Relaxed structures: P-6m2 WC(11-20) on I4/mcm W5Si3(101)

4 cells of WC(11-20) on 1 of W5Si3(101), with [1-102] along [1-1-1]; the film is strained by −4.7% and −4.8% in the plane and +2.8% along its normal. The learned potential PET-MAD placed the film on the substrate, for up to three pairs of terminations. DFT then relaxed up to 6 Å on each side of the interface, with the rest of the substrate held and the rest of the film rigid, and the same atoms of each slab alone.

The interface (32 C, 18 Si and 62 W atoms), relaxed in r2SCAN+rVV10:
112
Lattice="7.2181 0 0 0.8402 7.169 0 0 0 38.4" pbc="T T F"
Si 3.078 0.499 7.214
Si 4.639 4.054 7.404
W 0.588 0.555 7.524
W 5.978 6.251 7.626
Si 0.989 5.045 7.795
W 2.308 2.836 7.856
W 5.044 1.658 8.359
W 3.222 5.75 8.842
Si 7.35 2.299 9.293
W 6.102 4.467 9.61
Si 3.804 3.4 9.715
W 7.861 6.914 9.68
W 2.43 1.165 9.863
Si 5.218 6.803 10.061
W 1.445 4.147 10.446
W 5.262 1.792 11.1
Si 2.323 6.306 11.52
W 4.307 4.805 11.764
Si 2.943 2.622 11.892
W 6.973 6.207 11.882
W 0.613 1.514 11.967
Si 6.55 3.673 12.238
W 3.464 0.211 12.642
W 1.577 4.274 13.304
Si 5.71 0.812 13.708
W 4.428 2.969 13.952
Si 2.1 1.869 14.068
W 6.13 5.453 14.068
W 1.597 6.848 14.169
Si 3.582 5.338 14.415
W 6.99 2.666 14.766
W 3.614 0.331 15.552
Si 0.605 4.807 15.917
W 2.626 3.323 16.137
W 6.183 0.039 16.333
Si 1.279 1.128 16.278
W 5.284 4.705 16.291
Si 4.872 2.194 16.602
W 2.634 5.883 16.896
W 7.119 2.797 17.619
Si 4.95 6.52 18.154
W 2.791 1.446 18.399
Si 0.352 0.449 18.505
W 4.496 3.925 18.555
W 7.148 5.37 18.562
Si 1.863 3.804 18.774
W 5.324 1.534 19.33
W 2.83 5.973 19.584
C 3.275 1.333 20.696
C 5.319 3.142 20.69
C 7.305 4.932 20.726
W 1.178 1.708 20.78
W 5.243 5.277 20.819
W 3.225 3.432 20.871
W 7.279 7.001 20.924
C 2.048 6.857 21.139
W 6.823 3.482 22.244
C 6.901 1.374 22.336
W 4.812 1.673 22.255
C 1.688 3.118 22.293
W 1.639 5.241 22.328
C 5.747 6.723 22.33
W 3.659 7.046 22.323
C 3.737 4.918 22.353
C 3.311 1.343 23.804
W 1.208 1.673 23.822
C 5.322 3.132 23.794
W 3.232 3.448 23.826
C 7.336 4.921 23.811
W 5.247 5.245 23.829
C 2.13 6.72 23.832
W 7.253 7.048 23.84
C 6.917 1.342 25.328
W 4.824 1.667 25.311
C 1.711 3.131 25.323
W 6.837 3.455 25.311
C 3.729 4.922 25.328
W 1.635 5.246 25.319
C 5.74 6.72 25.328
W 3.651 7.041 25.317
C 3.307 1.337 26.827
W 1.22 1.659 26.823
C 5.322 3.13 26.827
W 3.235 3.452 26.823
C 7.337 4.922 26.827
W 5.25 5.244 26.823
C 2.133 6.714 26.827
W 7.264 7.036 26.823
C 6.914 1.341 28.31
W 4.83 1.659 28.314
C 1.711 3.133 28.31
W 6.844 3.451 28.314
C 3.725 4.926 28.31
W 1.641 5.244 28.314
C 5.74 6.718 28.31
W 3.655 7.036 28.314
C 3.307 1.339 29.816
W 1.213 1.668 29.82
C 5.321 3.132 29.816
W 3.228 3.46 29.82
C 7.336 4.924 29.816
W 5.243 5.253 29.82
C 2.132 6.716 29.816
W 7.257 7.045 29.82
C 6.863 1.402 31.169
W 4.868 1.617 31.241
C 1.659 3.194 31.169
W 6.883 3.409 31.241
C 3.674 4.986 31.169
W 1.679 5.201 31.241
C 5.688 6.778 31.169
W 3.694 6.993 31.241

The strained slab of P-6m2 WC(11-20) alone (32 C and 32 W atoms), relaxed in r2SCAN+rVV10:
64
Lattice="7.2181 0 0 0.8402 7.169 0 0 0 24" pbc="T T F"
C 3.259 1.412 6.814
W 1.244 1.649 6.803
C 5.274 3.204 6.814
W 3.258 3.441 6.803
C 7.289 4.996 6.814
W 5.273 5.233 6.803
C 2.085 6.788 6.814
W 7.288 7.026 6.803
C 6.909 1.367 8.248
W 4.819 1.687 8.228
C 1.705 3.159 8.248
W 6.833 3.479 8.228
C 3.72 4.951 8.248
W 1.63 5.272 8.228
C 5.734 6.743 8.248
W 3.644 7.064 8.228
C 3.309 1.356 9.741
W 1.216 1.68 9.746
C 5.324 3.148 9.741
W 3.231 3.472 9.746
C 7.338 4.94 9.741
W 5.246 5.264 9.746
C 2.135 6.733 9.741
W 7.26 7.056 9.746
C 6.921 1.353 11.25
W 4.828 1.677 11.24
C 1.717 3.145 11.25
W 6.842 3.469 11.24
C 3.732 4.938 11.25
W 1.639 5.261 11.24
C 5.746 6.73 11.25
W 3.653 7.054 11.24
W 1.222 1.675 12.749
W 3.237 3.467 12.749
W 5.251 5.259 12.749
W 7.266 7.052 12.749
C 3.309 1.353 12.752
C 5.324 3.145 12.752
C 7.338 4.937 12.752
C 2.135 6.73 12.752
C 6.916 1.357 14.235
W 4.831 1.675 14.239
C 1.712 3.149 14.235
W 6.846 3.467 14.239
C 3.727 4.941 14.235
W 1.642 5.259 14.239
C 5.741 6.733 14.235
W 3.657 7.051 14.239
C 3.308 1.355 15.741
W 1.215 1.684 15.746
C 5.323 3.147 15.741
W 3.23 3.476 15.746
C 7.337 4.94 15.741
W 5.244 5.268 15.746
C 2.134 6.732 15.741
W 7.259 7.06 15.746
C 6.864 1.417 17.095
C 1.661 3.209 17.095
C 3.675 5.002 17.095
C 5.69 6.794 17.095
W 4.87 1.632 17.166
W 6.884 3.424 17.166
W 1.681 5.217 17.166
W 3.695 7.009 17.166

The interface (32 C, 18 Si and 62 W atoms), relaxed in r2SCAN+rVV10:
112
Lattice="7.2181 0 0 0.8402 7.169 0 0 0 38.4" pbc="T T F"
W 3.081 5.732 7.155
Si 3.139 0.839 7.63
W 6.935 3.111 7.674
Si 4.581 3.942 7.927
W 0.652 0.61 8.069
W 5.751 6.215 8.185
Si 0.871 5.255 8.349
W 2.203 3.08 8.456
W 5.118 1.664 8.973
W 3.202 5.76 9.62
Si 7.371 2.312 10.057
W 6.076 4.485 10.195
W 7.827 6.947 10.297
Si 3.785 3.366 10.364
W 2.396 1.173 10.507
Si 5.232 6.829 10.721
W 1.445 4.167 11.14
W 5.266 1.805 11.784
Si 2.301 6.323 12.194
W 4.305 4.8 12.417
Si 2.941 2.616 12.533
W 6.97 6.201 12.533
W 0.613 1.516 12.649
Si 6.55 3.673 12.894
W 3.464 0.211 13.298
W 1.577 4.274 13.96
Si 5.713 0.802 14.371
W 4.453 2.953 14.597
Si 2.093 1.856 14.712
W 6.118 5.451 14.775
W 1.599 6.851 14.82
Si 3.568 5.345 15.104
W 6.991 2.695 15.398
W 3.604 0.375 16.185
Si 0.6 4.791 16.646
W 2.655 3.306 16.684
Si 1.229 1.164 16.942
W 6.18 0.022 16.977
W 5.241 4.647 16.993
Si 4.851 2.144 17.424
W 2.6 5.998 17.603
W 7.122 2.726 18.335
Si 4.858 6.569 18.603
Si 1.97 4.032 18.93
W 2.706 1.595 19.122
W 7.017 5.531 19.27
W 4.481 3.766 19.369
Si 0.447 0.437 19.479
C 4.002 2.175 20.793
C 5.988 4.025 20.842
C 1.979 0.436 20.851
W 6.072 1.864 20.86
W 2.847 5.471 20.866
W 4.072 0.061 20.958
W 0.836 3.663 20.998
C 0.801 5.742 21.061
W 4.476 3.677 22.346
W 0.451 0.101 22.408
C 5.587 0.412 22.415
W 2.471 1.873 22.357
C 0.358 2.191 22.407
C 2.397 4.005 22.385
W 6.485 5.464 22.411
C 4.367 5.786 22.381
W 4.055 0.09 23.909
C 1.963 0.414 23.892
W 6.065 1.883 23.905
C 3.974 2.209 23.877
W 0.869 3.667 23.91
C 5.986 3.995 23.89
W 2.885 5.46 23.903
C 0.794 5.788 23.906
W 0.446 0.089 25.4
C 5.569 0.413 25.406
W 2.462 1.881 25.396
C 0.368 2.206 25.408
W 4.473 3.671 25.395
C 2.383 3.997 25.407
W 6.486 5.464 25.401
C 4.395 5.79 25.406
W 4.051 0.095 26.907
C 1.959 0.413 26.91
W 6.065 1.887 26.907
C 3.973 2.205 26.91
W 0.862 3.679 26.907
C 5.988 3.997 26.91
W 2.876 5.471 26.907
C 0.784 5.789 26.91
W 0.441 0.095 28.398
C 5.571 0.41 28.393
W 2.456 1.887 28.398
C 0.368 2.202 28.393
W 4.47 3.679 28.398
C 2.382 3.994 28.393
W 6.485 5.471 28.398
C 4.397 5.787 28.393
W 4.058 0.087 29.904
C 1.961 0.412 29.9
W 6.073 1.879 29.904
C 3.976 2.204 29.9
W 0.869 3.671 29.904
C 5.99 3.996 29.9
W 2.884 5.463 29.904
C 0.787 5.788 29.9
W 0.403 0.138 31.325
C 5.626 0.351 31.253
W 2.418 1.93 31.325
C 0.422 2.144 31.253
W 4.433 3.723 31.325
C 2.437 3.936 31.253
W 6.447 5.515 31.325
C 4.451 5.728 31.253

The interface (32 C, 18 Si and 62 W atoms), relaxed in r2SCAN+rVV10:
112
Lattice="7.2181 0 0 0.8402 7.169 0 0 0 38.4" pbc="T T F"
W 6.858 3.23 7.215
Si 3.027 0.553 7.409
Si 4.474 4.111 7.386
W 0.497 0.773 7.554
Si 1.091 5.264 7.735
W 5.949 6.189 7.713
W 2.231 2.974 7.986
W 5.058 1.725 8.406
W 3.244 5.76 8.987
Si 7.347 2.296 9.586
W 6.099 4.461 9.673
W 7.815 6.931 9.739
Si 3.798 3.392 9.846
W 2.405 1.169 9.982
Si 5.229 6.816 10.187
W 1.455 4.172 10.598
W 5.268 1.801 11.226
Si 2.328 6.331 11.598
W 4.314 4.814 11.878
Si 2.945 2.627 12.013
W 6.986 6.2 11.98
W 0.613 1.516 12.109
Si 6.55 3.673 12.353
W 3.464 0.211 12.757
W 1.577 4.274 13.419
Si 5.71 0.812 13.823
W 4.445 2.975 14.074
Si 2.111 1.867 14.197
W 6.13 5.47 14.197
W 1.589 6.849 14.29
Si 3.567 5.337 14.546
W 7.001 2.681 14.882
W 3.604 0.335 15.64
Si 0.633 4.822 16.033
W 2.643 3.317 16.252
Si 1.246 1.127 16.392
W 5.276 4.715 16.394
W 6.14 0.062 16.486
Si 4.864 2.203 16.725
W 2.644 5.922 17.099
W 7.117 2.766 17.744
Si 4.87 6.474 18.254
W 2.767 1.478 18.445
W 7.136 5.368 18.575
Si 0.475 0.332 18.689
W 4.504 3.929 18.666
Si 1.912 3.95 18.873
W 5.309 1.424 19.359
C 3.347 1.316 20.737
C 5.385 3.103 20.701
C 7.389 4.895 20.744
W 1.256 1.64 20.804
W 5.327 5.25 20.833
W 3.285 3.399 20.915
C 2.179 6.761 21.025
W 7.392 6.945 20.965
W 4.88 1.631 22.271
C 1.744 3.086 22.327
W 6.885 3.442 22.26
W 1.709 5.204 22.323
W 3.712 7.006 22.32
C 6.976 1.331 22.358
C 3.803 4.882 22.352
C 5.808 6.688 22.355
C 3.371 1.308 23.814
W 1.276 1.633 23.84
C 5.385 3.094 23.807
W 3.294 3.414 23.845
C 7.401 4.884 23.818
W 5.311 5.209 23.843
C 2.198 6.677 23.838
W 7.319 7.011 23.858
C 6.98 1.306 25.341
W 4.887 1.63 25.326
C 1.773 3.096 25.339
W 6.9 3.419 25.323
C 3.793 4.886 25.34
W 1.698 5.21 25.331
C 5.803 6.683 25.342
W 3.714 7.004 25.328
C 3.37 1.302 26.841
W 1.283 1.624 26.838
C 5.384 3.094 26.841
W 3.297 3.416 26.838
C 7.399 4.886 26.841
W 5.312 5.208 26.838
C 2.195 6.679 26.841
W 7.326 7.001 26.838
C 6.976 1.306 28.324
W 4.892 1.624 28.328
C 1.773 3.098 28.324
W 6.906 3.416 28.328
C 3.788 4.89 28.324
W 1.703 5.208 28.328
C 5.802 6.682 28.324
W 3.717 7 28.328
C 3.369 1.304 29.831
W 1.276 1.633 29.835
C 5.383 3.096 29.831
W 3.29 3.425 29.835
C 7.398 4.888 29.831
W 5.305 5.217 29.835
C 2.195 6.681 29.831
W 7.319 7.009 29.835
C 6.925 1.366 31.184
C 1.721 3.158 31.184
C 3.736 4.951 31.184
C 5.75 6.743 31.184
W 4.93 1.581 31.256
W 6.945 3.373 31.256
W 1.742 5.165 31.256
W 3.756 6.958 31.256
